Relaxed point defects in Cs2PbO2 (P-1)

Each is one defect in a periodic cell, named by the atoms that it adds and removes. Nearby atoms may have rearranged, and its site needn't be the most stable one. Unless it was free, the lattice is the bulk crystal's, which may come from another functional.

Li in place of one Pb atom (Cs24LiO24Pb11, atomic moments summing to 0.8 μB), loosely relaxed in r2SCAN+rVV10:
60
Lattice="-0.2666 -6.2566 10.1535 -0.2585 7.7542 10.0654 -11.6926 6.9849 -0.0667" pbc="T T T"
Cs -10.762 7.528 1.745
O -8.507 6.657 3.506
O -1.297 0.18 3.825
Pb -6.8 5.974 4.604
Pb -2.909 -1.021 4.787
Cs -5.036 2.162 5
Cs -10.816 5.6 5.044
Cs -3.001 5.584 5.019
Pb -1.224 1.829 5.328
O -2.863 0.626 6.28
O -6.81 7.341 6.258
O -7.409 1.098 6.444
O -11.266 8.093 6.394
Cs -10.943 10.708 8.127
Cs -7.059 3.779 8.156
Cs -5.108 0.263 8.296
Cs -9.018 7.218 8.298
Cs -5.196 7.221 8.579
Cs -9.129 0.149 8.706
Cs -1.341 0.148 8.713
Pb -7.053 10.781 8.745
Pb -10.979 3.75 8.777
Pb -3.154 3.78 8.809
O -8.629 9.787 9.744
O -0.868 -4.223 9.849
O -4.748 2.796 9.798
O -5.366 9.975 9.935
O -9.274 2.948 9.956
O -1.463 2.963 10.002
O -6.862 -1.441 10.202
O -10.767 5.531 10.167
O -2.953 5.56 10.196
O -11.359 12.711 10.323
O -3.592 -1.243 10.386
O -7.478 5.707 10.402
Pb -5.162 -2.243 11.397
Pb -9.082 4.711 11.361
Pb -1.257 4.747 11.386
Cs -6.97 1.38 11.48
Cs -10.898 8.361 11.455
Cs -3.098 8.37 11.457
Cs -7.106 8.266 11.831
Cs -3.229 1.278 11.929
Cs -9.061 11.769 11.923
Cs -1.292 -2.214 12.014
Cs -5.155 4.788 11.982
O -0.913 0.396 13.74
O -4.831 7.427 13.717
O -5.448 0.863 13.898
O -9.336 7.918 13.877
Pb -10.957 6.68 14.814
Cs -1.507 2.863 15.15
Cs -9.034 2.842 15.183
Cs -7.186 6.381 15.153
Pb -9.334 9.557 15.385
Li -5.308 1.709 15.621
O -10.928 8.316 16.327
O -3.749 1.837 16.589
Cs -3.457 4.447 18.254
Cs -1.441 0.963 18.44
